Relaxed point defects in CdMg2TeSe2 (Cc)

Each is one defect in a periodic cell, named by the atoms that it adds and removes. Nearby atoms may have rearranged, and its site needn't be the most stable one. Unless it was free, the lattice is the bulk crystal's, which may come from another functional.

Mg in place of one Te atom (Cd8Mg17Se16Te7, charge +3, atomic moments summing to 0.3 μB), relaxed in r2SCAN+rVV10:
48
Lattice="-6.2483 -6.509 7.0773 6.2483 -6.509 -7.0773 8.7893 -6.509 7.0692" pbc="T T T"
Mg 9.044 -9.575 -3.528
Cd 5.196 -7.753 -3.461
Te 3.784 -5.424 -2.729
Se 3.785 -9.849 -2.609
Se 7.695 -7.599 -2.617
Mg 4.058 -10.107 -0.103
Mg 7.519 -7.588 -0.079
Cd 4.119 -4.89 -0.071
Mg 0.148 -3.434 -0.051
Cd 0.099 -11.826 0.046
Cd 7.601 -11.775 -0.001
Mg 11.399 -10.154 0.111
Mg 0.682 -7.62 0.341
Se 6.318 -9.62 0.935
Se 6.429 -5.474 0.95
Se 10.051 -12.061 1.002
Se 2.612 -11.883 0.954
Se 2.519 -3.136 0.97
Cd 6.467 -14.268 3.369
Mg 2.526 -11.992 3.517
Mg -1.115 -9.626 3.497
Mg 6.461 -9.612 3.523
Mg -1.347 -5.456 3.473
Mg 6.221 -5.438 3.53
Mg 10.148 -16.097 3.625
Mg 9.892 -11.989 3.581
Cd 2.57 -7.728 3.773
Te 1.33 -5.309 4.264
Se 1.3 -9.923 4.407
Se 5.109 -7.598 4.421
Te 5.189 -11.936 4.48
Se 8.833 -9.855 4.457
Se -2.324 -7.594 4.487
Se 5.187 -16.314 4.591
Se 8.869 -14.102 4.756
Mg 6.587 -14.018 6.368
Mg 1.427 -9.96 7.009
Mg 4.983 -7.58 7.009
Mg -2.658 -7.54 7.036
Cd 5.039 -11.581 7.318
Te 0.039 -7.673 7.758
Se 7.643 -16.037 7.931
Te 3.971 -14.188 7.889
Se 7.717 -12.101 7.931
Te 7.598 -7.684 7.903
Se 3.729 -9.53 8.106
Cd 3.968 -14.254 10.728
Te 2.611 -11.901 11.416

Mg in place of one Te atom (Cd8Mg17Se16Te7, charge +1, atomic moments summing to 0.4 μB), relaxed in r2SCAN+rVV10:
48
Lattice="-6.2483 -6.509 7.0773 6.2483 -6.509 -7.0773 8.7893 -6.509 7.0692" pbc="T T T"
Mg 8.925 -9.664 -3.541
Cd 5.092 -7.684 -3.418
Se 7.646 -7.633 -2.599
Te 3.818 -5.321 -2.617
Se 3.774 -9.8 -2.418
Cd 7.646 -11.801 -0.113
Mg 7.459 -7.567 -0.045
Mg 0.201 -3.346 -0.009
Cd 0.116 -11.825 0.089
Mg 11.517 -10.122 0.086
Mg 3.841 -9.8 0.241
Cd 3.465 -5.64 0.257
Mg 0.965 -7.367 0.355
Se 6.348 -9.681 0.911
Se 6.215 -5.5 0.862
Se 10.102 -12.011 0.967
Se 2.624 -11.945 0.984
Se 2.562 -3.134 0.962
Cd 2.8 -7.94 2.667
Mg 6.195 -5.497 3.438
Cd 6.421 -14.315 3.468
Mg 6.486 -9.603 3.502
Mg 10.185 -16.087 3.649
Mg 2.446 -11.989 3.553
Mg 9.995 -11.952 3.562
Mg -1.015 -9.588 3.563
Mg -1.239 -5.365 3.632
Te 1.48 -5.576 4.176
Se 5.036 -7.637 4.3
Se 1.412 -9.809 4.373
Te 5.187 -11.931 4.501
Se 8.858 -9.842 4.472
Se -2.309 -7.549 4.494
Se 5.14 -16.389 4.562
Se 8.923 -14.049 4.775
Mg 6.76 -13.906 6.479
Mg 1.301 -9.998 6.95
Mg 4.866 -7.595 6.892
Mg -2.581 -7.575 7.059
Cd 5.057 -11.553 7.338
Te 0.097 -7.651 7.84
Te 3.994 -14.182 7.872
Te 7.494 -7.657 7.907
Se 7.758 -15.941 7.951
Se 7.735 -11.986 8.022
Se 3.661 -9.547 8.109
Cd 3.985 -14.222 10.725
Te 2.583 -11.88 11.429

Mg in place of one Te atom (Cd8Mg17Se16Te7, charge -1, atomic moments summing to 0.4 μB), relaxed in r2SCAN+rVV10:
48
Lattice="-6.2483 -6.509 7.0773 6.2483 -6.509 -7.0773 8.7893 -6.509 7.0692" pbc="T T T"
Mg 8.762 -9.596 -3.492
Cd 5.068 -7.593 -3.513
Se 7.54 -7.534 -2.557
Te 3.68 -5.377 -2.454
Se 3.668 -9.683 -2.358
Mg 2.645 -7.608 -0.785
Cd 7.665 -11.858 -0.148
Mg 11.378 -9.914 -0.049
Mg 7.32 -7.507 0.008
Mg 0.073 -3.387 0
Cd 0.007 -11.801 0.102
Mg 3.897 -10.131 0.411
Se 6.231 -5.368 0.842
Se 10.133 -11.963 0.88
Se 6.405 -9.751 0.882
Cd 3.233 -5.479 0.929
Se 2.493 -12.153 0.969
Se 2.372 -2.947 1.013
Cd 3.053 -8.107 2.133
Mg 9.937 -11.936 3.445
Mg 6.121 -5.447 3.392
Mg 10.103 -16.111 3.475
Mg 2.34 -11.894 3.528
Mg 6.407 -9.578 3.472
Cd 6.294 -14.228 3.594
Mg -1.106 -9.635 3.612
Mg -1.294 -5.321 3.637
Te 1.39 -5.545 4.167
Se 1.33 -9.705 4.314
Se 5.014 -7.591 4.263
Se 4.979 -16.376 4.448
Te 5.024 -11.841 4.359
Se -2.417 -7.535 4.448
Se 8.861 -14.07 4.511
Se 8.78 -9.878 4.478
Mg 4.803 -7.596 6.827
Mg 1.328 -9.943 6.895
Mg -2.545 -7.631 7.003
Mg 8.632 -14.012 7.185
Cd 5.032 -11.798 7.161
Te 3.749 -14.179 7.912
Te 0.073 -7.654 7.882
Te 7.404 -7.661 7.863
Se 3.707 -9.637 7.97
Se 7.493 -16.157 8.073
Se 7.524 -11.861 8.096
Cd 3.836 -14.211 10.718
Te 2.507 -11.835 11.447

Mg in place of one Te atom (Cd8Mg17Se16Te7, charge -3, atomic moments summing to 0.3 μB), loosely relaxed in r2SCAN+rVV10:
48
Lattice="-6.2483 -6.509 7.0773 6.2483 -6.509 -7.0773 8.7893 -6.509 7.0692" pbc="T T T"
Cd 5.02 -7.651 -3.393
Se 7.599 -7.676 -2.664
Se 3.753 -9.827 -2.485
Te 3.764 -5.307 -2.526
Cd 7.589 -11.716 -0.216
Mg 11.285 -9.969 -0.117
Mg 7.358 -7.543 -0.092
Mg 0.058 -3.451 -0.036
Cd 0.02 -11.721 0.133
Mg 3.606 -9.698 0.234
Mg 2.688 -5.748 0.204
Se 2.549 -12.022 0.901
Se 10.072 -11.981 0.905
Se 6.22 -9.662 0.861
Se 2.442 -3.164 0.852
Cd 1.709 -8.253 1.863
Cd 4.238 -7.257 1.934
Mg -1.11 -9.612 3.42
Mg 6.415 -9.62 3.447
Mg 6.302 -5.338 3.406
Mg 2.504 -3.291 3.424
Mg 10.217 -16.047 3.49
Cd 6.27 -14.215 3.542
Mg 2.318 -11.972 3.464
Mg 10 -11.997 3.494
Mg -1.292 -5.392 3.531
Te 1.395 -5.718 4.124
Te 4.98 -11.836 4.347
Se 4.949 -16.384 4.38
Se 8.793 -14.098 4.4
Se 1.251 -9.875 4.381
Se 8.789 -9.916 4.428
Se -2.425 -7.578 4.404
Se 5.402 -7.516 4.456
Mg 1.33 -9.875 6.93
Mg 8.783 -13.874 7.026
Mg -2.636 -7.628 6.978
Mg 4.925 -7.548 6.964
Cd 4.921 -11.77 7.156
Te 0.005 -7.594 7.835
Se 7.379 -16.101 7.877
Te 3.723 -14.214 7.885
Se 0.163 -11.891 7.93
Te 7.534 -7.646 7.935
Se 7.393 -11.846 8.008
Se 3.703 -9.561 7.979
Cd 3.832 -14.23 10.691
Te 2.645 -11.792 11.455

Cd in place of one Se atom (Cd9Mg16Se15Te8, charge +4), loosely relaxed in r2SCAN+rVV10:
48
Lattice="-6.2483 -6.509 7.0773 6.2483 -6.509 -7.0773 8.7893 -6.509 7.0692" pbc="T T T"
Mg 8.842 -9.611 -3.577
Cd 4.905 -7.641 -3.52
Se 3.669 -9.886 -2.762
Se 7.406 -7.727 -2.558
Te 3.681 -5.316 -2.63
Mg 4.174 -9.211 -0.453
Cd 7.839 -11.772 -0.152
Mg 11.324 -9.878 -0.061
Mg 0.092 -3.426 -0.097
Mg 7.435 -7.475 -0.016
Cd 3.626 -5.407 0.171
Se 10.161 -11.922 0.939
Se 6.286 -9.673 0.939
Te 2.384 -7.799 0.911
Se 6.203 -5.451 0.895
Se 2.424 -3.154 0.946
Cd 5.188 -11.898 1.771
Mg -1.218 -9.657 3.393
Mg -1.376 -5.45 3.439
Mg 10.056 -16.03 3.483
Mg 9.882 -11.918 3.471
Mg 6.15 -5.427 3.452
Mg 6.335 -9.464 3.647
Cd 2.574 -7.746 3.7
Cd 6.31 -14.369 3.77
Mg 2.158 -12.01 4.097
Se -2.469 -7.6 4.287
Te 1.225 -5.365 4.258
Se 8.799 -14.029 4.419
Se 8.69 -9.891 4.428
Se 4.932 -16.434 4.458
Te 4.892 -11.866 4.486
Se 1.114 -9.805 4.529
Se 5.05 -7.499 4.484
Mg -2.275 -8.356 6.619
Cd 8.262 -18.308 6.886
Mg 8.607 -14.07 6.951
Mg 4.919 -7.552 7.028
Mg 1.386 -10.077 7.061
Cd 5.076 -11.742 7.562
Se 7.451 -16.111 7.93
Te 3.761 -14.141 7.876
Te 0.075 -7.665 7.908
Te 7.548 -7.709 7.885
Se 7.618 -11.932 7.953
Se 3.691 -9.583 7.977
Cd 3.765 -14.295 10.677
Te 2.557 -11.855 11.314

Cd in place of one Se atom (Cd9Mg16Se15Te8, charge -2), relaxed in r2SCAN+rVV10:
48
Lattice="-6.2483 -6.509 7.0773 6.2483 -6.509 -7.0773 8.7893 -6.509 7.0692" pbc="T T T"
Cd 5.015 -7.779 -3.447
Se 7.561 -7.943 -2.734
Te 3.838 -5.336 -2.687
Se 3.724 -9.922 -2.558
Mg 7.427 -7.006 -0.302
Mg 11.287 -9.84 -0.061
Cd 0.113 -11.794 0.018
Mg 3.897 -9.82 0.028
Cd 7.486 -11.576 0.06
Cd 3.677 -5.502 0.131
Se 2.725 -12.093 0.539
Se 2.491 -3.166 0.776
Se 10.045 -11.86 0.924
Se 6.298 -9.346 0.863
Te 2.399 -7.764 1.106
Se 6.1 -5.391 1.232
Mg 1.981 -12.365 2.944
Mg -0.564 -9.89 3.213
Mg 2.683 -3.301 3.346
Mg 9.972 -11.885 3.497
Mg 6.242 -9.484 3.46
Mg -1.36 -5.484 3.472
Mg 10.113 -16.077 3.702
Cd 6.191 -14.019 3.694
Mg 5.989 -5.562 3.736
Se -2.253 -7.807 4.212
Te 4.717 -11.706 4.273
Cd 1.777 -8.214 4.284
Se 8.697 -9.832 4.396
Te 1.256 -5.383 4.359
Se 5.003 -16.312 4.459
Se 8.797 -13.978 4.457
Se 4.808 -7.644 4.539
Cd 1.379 -10.87 5.018
Mg -2.427 -7.747 6.762
Mg 8.705 -14.044 7.024
Mg 8.858 -9.883 6.979
Cd 5.029 -11.695 7.075
Mg 4.854 -7.522 7.058
Mg 1.441 -9.956 7.51
Se 7.478 -16.166 7.803
Te 3.731 -14.067 7.85
Se 7.571 -11.894 7.937
Te 7.531 -7.624 7.89
Te 0.076 -7.556 7.974
Se 3.884 -9.574 8.237
Cd 3.948 -14.25 10.655
Te 2.499 -11.919 11.382

Cd in place of one Se atom (Cd9Mg16Se15Te8, charge -4), relaxed in r2SCAN+rVV10:
48
Lattice="-6.2483 -6.509 7.0773 6.2483 -6.509 -7.0773 8.7893 -6.509 7.0692" pbc="T T T"
Cd 5.052 -7.652 -3.565
Se 7.627 -7.847 -2.818
Te 3.434 -5.415 -2.825
Se 3.785 -9.842 -2.668
Mg 7.351 -7.147 -0.37
Cd 7.449 -11.732 -0.094
Mg 3.91 -9.877 -0.062
Mg 11.218 -9.841 -0.064
Cd 3.822 -5.401 -0.039
Se 2.913 -12.019 0.843
Se 9.991 -11.927 0.841
Se 6.343 -9.452 0.764
Se 2.513 -3.187 0.78
Te 2.508 -7.713 0.914
Se 6.214 -5.435 1.189
Cd 0.32 -11.4 1.889
Mg 9.65 -11.992 3.398
Mg 6.343 -9.476 3.378
Mg 2.5 -3.42 3.374
Mg 10.133 -16.221 3.547
Cd 6.327 -14.415 3.541
Mg 2.691 -11.994 3.496
Mg -1.371 -9.431 3.465
Mg -1.286 -5.412 3.473
Mg 6.16 -5.522 3.721
Cd 2.137 -8.836 3.831
Te 5.328 -11.912 4.326
Se -2.657 -7.416 4.349
Te 1.32 -5.728 4.253
Se 4.865 -16.42 4.448
Se 8.817 -14.179 4.443
Se 8.726 -9.779 4.361
Se 4.997 -7.635 4.475
Cd 0.523 -10.89 4.678
Mg -2.482 -7.646 6.905
Mg 8.716 -14.082 7.028
Mg 1.453 -10.122 7.002
Mg 8.873 -9.76 6.966
Mg 4.981 -7.551 7.007
Cd 5.168 -11.754 7.111
Te 3.664 -14.025 7.826
Te 0.144 -7.753 7.842
Te 7.644 -7.426 7.802
Se 7.304 -16 7.895
Se 7.697 -11.852 7.948
Se 3.838 -9.642 8.043
Cd 3.577 -13.947 10.648
Te 2.456 -11.718 11.79

Cd in place of one Se atom (Cd9Mg16Se15Te8, charge +3, atomic moments summing to 0.4 μB), relaxed in r2SCAN+rVV10:
48
Lattice="-6.2483 -6.509 7.0773 6.2483 -6.509 -7.0773 8.7893 -6.509 7.0692" pbc="T T T"
Mg 8.869 -9.62 -3.567
Cd 4.975 -7.648 -3.461
Se 3.699 -9.877 -2.749
Te 3.702 -5.317 -2.665
Se 7.494 -7.674 -2.59
Mg 4.011 -9.506 -0.32
Cd 7.761 -11.771 -0.052
Mg 0.108 -3.438 -0.084
Mg 11.321 -9.875 -0.045
Mg 7.368 -7.542 -0.033
Cd 3.725 -5.372 0.126
Se 10.162 -11.941 0.919
Se 6.253 -9.726 0.94
Te 2.421 -7.728 0.896
Se 6.261 -5.442 0.907
Se 2.453 -3.166 0.944
Cd 4.501 -11.917 1.567
Mg -1.189 -9.637 3.437
Mg -1.355 -5.441 3.43
Mg 10.089 -16.052 3.467
Mg 9.895 -11.938 3.459
Mg 6.162 -5.441 3.464
Mg 6.387 -9.531 3.566
Cd 2.603 -7.716 3.688
Cd 6.336 -14.329 3.767
Mg 2.266 -11.97 3.976
Se -2.446 -7.581 4.33
Te 1.243 -5.358 4.311
Se 8.843 -14.055 4.439
Te 4.998 -11.861 4.423
Se 8.74 -9.892 4.437
Se 4.972 -16.426 4.469
Se 1.163 -9.802 4.501
Se 5.103 -7.552 4.465
Mg -2.349 -8.117 6.743
Cd 8.279 -18.314 6.943
Mg 8.632 -14.059 6.973
Mg 4.927 -7.577 7.014
Mg 1.335 -9.986 7.054
Cd 5.03 -11.767 7.396
Te 3.723 -14.158 7.887
Se 7.581 -11.93 7.94
Te 7.551 -7.728 7.917
Se 7.457 -16.097 7.959
Se 3.686 -9.596 7.969
Te 0.073 -7.594 7.979
Cd 3.796 -14.281 10.681
Te 2.573 -11.853 11.36

Cd in place of one Se atom (Cd9Mg16Se15Te8, charge -1, atomic moments summing to 0.3 μB), relaxed in r2SCAN+rVV10:
48
Lattice="-6.2483 -6.509 7.0773 6.2483 -6.509 -7.0773 8.7893 -6.509 7.0692" pbc="T T T"
Cd 5.037 -7.653 -3.46
Te 3.99 -5.118 -2.745
Se 3.735 -9.808 -2.568
Se 7.557 -7.836 -2.632
Mg 11.312 -9.895 -0.106
Mg 7.366 -7.547 -0.082
Mg 0.083 -3.376 -0.051
Mg 3.873 -9.879 0.007
Cd 0.08 -11.798 0.102
Cd 7.563 -11.804 0.087
Cd 3.815 -5.326 0.059
Se 2.647 -12.021 0.774
Se 2.495 -3.131 0.837
Se 10.111 -11.926 0.911
Te 2.503 -7.646 0.856
Se 6.258 -9.652 0.952
Se 6.218 -5.609 1.167
Mg -0.95 -9.273 3.225
Mg 2.408 -12.323 3.309
Mg 2.642 -3.22 3.412
Mg 10.064 -11.826 3.48
Mg 6.256 -9.569 3.54
Mg -1.354 -5.345 3.489
Mg 10.129 -16.105 3.639
Cd 6.366 -14.192 3.61
Cd 1.659 -8.066 3.652
Mg 5.909 -5.653 3.692
Se -2.484 -7.505 4.342
Se 5.001 -16.369 4.413
Se 8.923 -13.964 4.39
Te 4.973 -11.894 4.364
Se 8.713 -9.847 4.439
Te 1.25 -5.332 4.376
Se 4.683 -7.753 4.469
Cd 1.076 -10.561 4.829
Mg 8.728 -14.023 6.941
Mg -2.512 -7.635 6.895
Mg 4.824 -7.613 7.002
Cd 5.081 -11.822 7.159
Mg 1.445 -10.156 7.481
Se 7.483 -16.107 7.778
Te 3.739 -14.167 7.904
Te 0.082 -7.736 7.893
Te 7.493 -7.64 7.883
Se 7.62 -11.922 7.974
Se 3.863 -9.685 8.169
Cd 3.756 -14.164 10.708
Te 2.393 -11.842 11.451

Cd in place of one Se atom (Cd9Mg16Se15Te8, charge -3, atomic moments summing to 0.4 μB), relaxed in r2SCAN+rVV10:
48
Lattice="-6.2483 -6.509 7.0773 6.2483 -6.509 -7.0773 8.7893 -6.509 7.0692" pbc="T T T"
Cd 4.99 -7.702 -3.553
Se 7.561 -7.938 -2.753
Te 3.654 -5.313 -2.73
Se 3.709 -9.839 -2.623
Mg 7.349 -7.293 -0.276
Mg 11.237 -9.847 -0.109
Cd 7.479 -11.746 0.012
Mg 3.884 -9.905 -0.026
Cd 3.766 -5.467 0.076
Se 2.881 -12.095 0.78
Se 6.299 -9.504 0.833
Se 2.511 -3.185 0.777
Se 10.036 -11.913 0.865
Te 2.463 -7.758 0.982
Se 6.226 -5.461 1.134
Cd 0.313 -11.448 1.779
Mg -1.218 -9.367 3.332
Mg 2.603 -3.358 3.342
Mg 2.645 -12.391 3.351
Mg 9.843 -11.901 3.434
Mg 6.302 -9.482 3.435
Cd 6.386 -14.309 3.543
Mg -1.353 -5.369 3.461
Mg 10.072 -16.215 3.554
Mg 6.149 -5.55 3.685
Cd 1.798 -8.377 3.948
Te 5.185 -11.895 4.321
Se -2.599 -7.462 4.303
Te 1.251 -5.497 4.312
Se 4.94 -16.378 4.398
Se 8.886 -14.075 4.414
Se 8.709 -9.788 4.386
Cd 0.789 -10.862 4.527
Se 4.897 -7.633 4.463
Mg -2.446 -7.697 6.846
Mg 8.716 -14.051 6.989
Mg 1.478 -10.149 6.994
Mg 8.86 -9.758 6.984
Mg 4.948 -7.56 7.001
Cd 5.14 -11.781 7.121
Se 7.344 -16.018 7.811
Te 0.158 -7.776 7.824
Te 7.618 -7.431 7.831
Te 3.676 -14.066 7.853
Se 7.674 -11.851 7.943
Se 3.836 -9.658 8.051
Cd 3.599 -13.974 10.675
Te 2.439 -11.753 11.783

Cd in place of one Te atom (Cd9Mg16Se16Te7, charge +2), relaxed in r2SCAN+rVV10:
48
Lattice="-6.2483 -6.509 7.0773 6.2483 -6.509 -7.0773 8.7893 -6.509 7.0692" pbc="T T T"
Mg 8.917 -9.596 -3.568
Cd 5.134 -7.753 -3.508
Te 3.715 -5.391 -2.759
Se 3.688 -9.825 -2.603
Se 7.604 -7.595 -2.636
Cd 2.537 -7.516 -0.591
Mg 3.938 -10.113 -0.058
Mg 7.427 -7.614 -0.089
Mg 0.071 -3.423 -0.077
Cd 7.534 -11.81 0.048
Mg 11.367 -9.939 -0.034
Cd 4.01 -4.932 -0.026
Cd 0.04 -11.831 0.051
Se 10.059 -11.957 0.86
Se 2.54 -11.941 0.938
Se 6.221 -9.639 0.905
Se 6.342 -5.495 0.918
Se 2.436 -3.126 0.932
Mg 10.087 -16.155 3.434
Mg 9.839 -11.914 3.401
Mg 2.434 -11.975 3.495
Mg -1.171 -9.556 3.512
Mg 6.364 -9.621 3.487
Mg -1.441 -5.458 3.486
Mg 6.133 -5.434 3.49
Cd 6.302 -14.234 3.581
Cd 2.51 -7.712 4.058
Te 1.218 -5.319 4.296
Te 5.044 -11.868 4.37
Se 1.208 -9.918 4.44
Se 8.741 -9.872 4.435
Se 5.071 -7.59 4.421
Se 5.024 -16.38 4.466
Se 8.886 -14.087 4.453
Se -2.458 -7.579 4.488
Mg 8.333 -14.088 6.951
Mg 1.373 -9.968 7.048
Mg -2.639 -7.559 7.049
Mg 4.923 -7.577 7.015
Cd 5.049 -11.816 7.158
Te 3.784 -14.194 7.906
Te 0.012 -7.698 7.874
Te 7.534 -7.682 7.881
Se 7.521 -16.202 8.019
Se 7.591 -11.928 8
Se 3.75 -9.648 7.955
Cd 3.817 -14.234 10.692
Te 2.51 -11.865 11.424

Cd in place of one Te atom (Cd9Mg16Se16Te7, charge +4), loosely relaxed in r2SCAN+rVV10:
48
Lattice="-6.2483 -6.509 7.0773 6.2483 -6.509 -7.0773 8.7893 -6.509 7.0692" pbc="T T T"
Cd 5.321 -7.721 -3.561
Mg 8.924 -9.626 -3.501
Te 3.756 -5.329 -2.71
Se 7.696 -7.572 -2.587
Se 3.691 -9.796 -2.542
Cd 2.512 -7.567 -1.814
Mg 4.243 -10.487 -0.118
Mg 7.495 -7.594 -0.057
Mg 0.097 -3.411 -0.05
Mg 11.358 -10.008 0.039
Cd 4.183 -4.694 -0.025
Cd 0.065 -11.821 0.077
Cd 7.584 -11.78 0.123
Se 10.075 -12.011 0.918
Se 2.548 -11.917 0.983
Se 6.29 -9.6 0.959
Se 6.385 -5.5 0.957
Se 2.433 -3.152 1.003
Mg 9.764 -11.834 3.407
Cd 6.007 -14.256 3.474
Mg 2.491 -11.938 3.539
Mg 6.366 -9.583 3.532
Mg -1.065 -9.368 3.484
Mg -1.423 -5.528 3.461
Mg 6.099 -5.463 3.513
Cd 2.468 -7.691 4.207
Te 5.097 -11.846 4.437
Te 1.164 -5.291 4.376
Se 5.027 -16.421 4.537
Se 8.823 -14.115 4.451
Se 1.201 -9.928 4.489
Se 8.73 -9.839 4.485
Se 5.029 -7.592 4.454
Se -2.481 -7.559 4.551
Mg 7.765 -14.059 6.801
Mg 4.95 -7.589 7.029
Mg 1.391 -9.976 7.087
Mg -2.705 -7.573 7.121
Cd 5.036 -11.761 7.225
Te -0.004 -7.684 7.832
Te 3.858 -14.196 7.908
Te 7.552 -7.673 7.891
Se 7.523 -16.212 8.041
Se 7.597 -11.897 8.021
Se 3.745 -9.618 7.984
Mg 3.72 -9.813 10.489
Cd 3.832 -14.262 10.673
Te 2.464 -11.962 11.474

Cd in place of one Te atom (Cd9Mg16Se16Te7, charge -2), relaxed in r2SCAN+rVV10:
48
Lattice="-6.2483 -6.509 7.0773 6.2483 -6.509 -7.0773 8.7893 -6.509 7.0692" pbc="T T T"
Mg 8.722 -9.629 -3.582
Cd 4.978 -7.649 -3.342
Se 7.554 -7.554 -2.603
Se 3.746 -9.87 -2.458
Te 3.709 -5.358 -2.393
Cd 7.613 -11.831 -0.185
Mg 11.31 -9.966 -0.095
Mg 7.373 -7.543 -0.049
Mg 0.094 -3.449 -0.015
Cd -0.01 -11.823 0.121
Cd 2.145 -7.528 0.193
Mg 3.779 -9.891 0.289
Se 2.507 -12.017 0.929
Se 10.074 -11.967 0.908
Se 6.349 -9.72 0.851
Se 2.414 -2.96 0.934
Cd 3.672 -5.394 0.951
Cd 3.446 -7.998 2.551
Cd 6.144 -14.222 3.429
Mg 6.439 -9.625 3.444
Mg 6.195 -5.412 3.408
Mg 9.98 -11.983 3.505
Mg 2.302 -11.888 3.486
Mg -1.284 -5.397 3.526
Mg 10.169 -16.084 3.552
Mg -1.153 -9.695 3.568
Te 1.407 -5.581 4.132
Se 8.658 -14.094 4.238
Te 4.971 -11.826 4.328
Se 1.306 -9.708 4.284
Se 4.933 -16.391 4.394
Se -2.438 -7.572 4.378
Se 8.795 -9.901 4.458
Se 5.318 -7.57 4.489
Mg 8.347 -14.117 6.816
Mg 1.39 -9.86 6.84
Mg -2.652 -7.54 6.926
Mg 4.912 -7.578 7.015
Cd 5 -11.755 7.136
Te -0.023 -7.642 7.744
Te 3.772 -14.187 7.877
Se 0.233 -11.849 7.943
Se 7.392 -16.215 8.012
Se 7.497 -11.932 7.98
Se 3.72 -9.61 8.011
Te 7.499 -7.703 7.989
Cd 3.819 -14.222 10.683
Te 2.555 -11.829 11.467

Cd in place of one Te atom (Cd9Mg16Se16Te7, charge -4), relaxed in r2SCAN+rVV10:
48
Lattice="-6.2483 -6.509 7.0773 6.2483 -6.509 -7.0773 8.7893 -6.509 7.0692" pbc="T T T"
Mg 8.726 -9.647 -3.615
Cd 4.987 -7.619 -3.432
Te 3.92 -5.138 -2.75
Se 3.773 -9.879 -2.62
Se 7.568 -7.571 -2.609
Cd 2.56 -6.989 -0.659
Mg 11.28 -10.033 -0.093
Cd 7.547 -11.73 0.012
Mg 7.324 -7.555 -0.03
Mg 0.247 -3.627 -0.027
Cd 0.057 -11.871 0.142
Mg 3.673 -9.507 0.138
Se 2.59 -11.861 0.913
Se 2.543 -3.089 0.911
Se 10.071 -12.025 0.974
Se 6.215 -9.638 0.971
Cd 3.665 -5.835 1.564
Cd 1.914 -8.036 2.039
Mg -0.864 -9.445 3.299
Cd 6.22 -14.304 3.534
Mg 2.349 -11.906 3.493
Mg 6.225 -5.531 3.52
Mg -1.281 -5.414 3.48
Mg 10.171 -16.091 3.553
Mg 10.06 -12.033 3.599
Mg 6.365 -9.564 3.552
Te 1.329 -5.476 4.343
Se 4.922 -16.461 4.406
Se 8.706 -14.14 4.393
Te 5.006 -11.88 4.362
Se 8.788 -9.938 4.447
Se -2.384 -7.577 4.403
Se 1.376 -9.821 4.495
Se 5.1 -7.589 4.466
Mg 1.353 -9.89 7.017
Mg 4.97 -7.585 6.975
Mg -2.674 -7.522 6.997
Mg 8.716 -14.047 7.109
Cd 4.934 -11.772 7.167
Se 7.408 -16.222 7.806
Te -0.034 -7.622 7.839
Te 3.747 -14.249 7.875
Te 7.603 -7.801 7.888
Se 7.432 -11.937 7.969
Se 3.727 -9.579 8.041
Se 0.249 -11.903 8.058
Cd 3.88 -14.296 10.681
Te 2.618 -11.89 11.469

Cd in place of one Te atom (Cd9Mg16Se16Te7, charge +3, atomic moments summing to 0.4 μB), relaxed in r2SCAN+rVV10:
48
Lattice="-6.2483 -6.509 7.0773 6.2483 -6.509 -7.0773 8.7893 -6.509 7.0692" pbc="T T T"
Cd 5.234 -7.744 -3.564
Mg 8.93 -9.611 -3.543
Te 3.716 -5.413 -2.754
Se 3.678 -9.764 -2.588
Se 7.652 -7.586 -2.623
Cd 2.504 -7.554 -1.148
Mg 4.057 -10.236 -0.085
Mg 7.459 -7.605 -0.082
Mg 0.086 -3.417 -0.069
Cd 0.06 -11.818 0.043
Mg 11.358 -9.974 0
Cd 4.062 -4.867 -0.033
Cd 7.546 -11.796 0.074
Se 10.058 -11.983 0.879
Se 6.253 -9.619 0.929
Se 6.35 -5.505 0.93
Se 2.549 -11.926 0.951
Se 2.439 -3.142 0.957
Mg 9.809 -11.885 3.394
Mg 2.465 -11.957 3.51
Mg 6.369 -9.603 3.509
Mg -1.141 -9.5 3.53
Mg -1.444 -5.478 3.507
Mg 6.127 -5.449 3.498
Cd 6.198 -14.248 3.559
Cd 2.486 -7.702 4.147
Te 1.195 -5.303 4.328
Te 5.073 -11.857 4.402
Se 5.054 -7.59 4.431
Se 5.032 -16.404 4.501
Se 8.891 -14.096 4.485
Se 1.204 -9.928 4.464
Se 8.743 -9.865 4.453
Se -2.467 -7.575 4.526
Mg 8.054 -14.068 6.91
Mg 4.936 -7.579 7.014
Mg 1.37 -9.977 7.063
Mg -2.648 -7.566 7.089
Cd 5.033 -11.791 7.191
Te 3.814 -14.199 7.91
Te 0.019 -7.694 7.877
Te 7.551 -7.671 7.857
Se 7.513 -16.222 8.049
Se 7.579 -11.892 8.033
Se 3.74 -9.628 7.954
Mg 3.8 -9.694 10.485
Cd 3.824 -14.246 10.69
Te 2.507 -11.89 11.425

Cd in place of one Te atom (Cd9Mg16Se16Te7, charge -1, atomic moments summing to 0.3 μB), relaxed in r2SCAN+rVV10:
48
Lattice="-6.2483 -6.509 7.0773 6.2483 -6.509 -7.0773 8.7893 -6.509 7.0692" pbc="T T T"
Mg 8.765 -9.542 -3.562
Cd 5.002 -7.709 -3.389
Se 3.748 -9.965 -2.703
Se 7.55 -7.482 -2.624
Te 3.696 -5.454 -2.319
Mg 3.844 -10.036 -0.086
Mg 11.319 -9.975 -0.073
Mg 7.354 -7.536 -0.067
Mg 0.072 -3.462 -0.018
Cd 0.026 -11.83 0.1
Cd 7.579 -11.811 0.085
Cd 2.326 -7.815 0.329
Cd 3.775 -5.37 0.693
Se 2.549 -12.009 0.898
Se 6.24 -9.654 0.885
Se 2.417 -3.047 0.947
Se 10.092 -11.976 0.964
Cd 3.096 -6.988 2.919
Mg 10.144 -16.124 3.45
Mg -1.354 -5.538 3.416
Mg 6.247 -5.407 3.399
Cd 6.204 -14.257 3.5
Mg 2.333 -11.827 3.456
Mg 6.378 -9.63 3.464
Mg 9.948 -12.008 3.557
Mg -1.138 -9.745 3.602
Se 1.355 -9.598 4.187
Se 8.726 -14.149 4.321
Te 4.982 -11.863 4.331
Se 4.947 -16.425 4.413
Se -2.451 -7.657 4.408
Se 5.231 -7.553 4.441
Te 1.245 -5.343 4.365
Se 8.75 -9.918 4.459
Mg 1.419 -9.825 6.755
Mg 8.46 -14.201 6.899
Mg -2.651 -7.587 6.963
Mg 4.908 -7.57 6.991
Cd 5.01 -11.804 7.137
Te -0.017 -7.681 7.799
Te 3.745 -14.213 7.875
Se 7.534 -12.005 7.922
Se 0.249 -11.813 7.915
Se 3.726 -9.628 7.935
Te 7.503 -7.696 7.949
Se 7.401 -16.269 8.054
Cd 3.811 -14.275 10.675
Te 2.585 -11.863 11.45
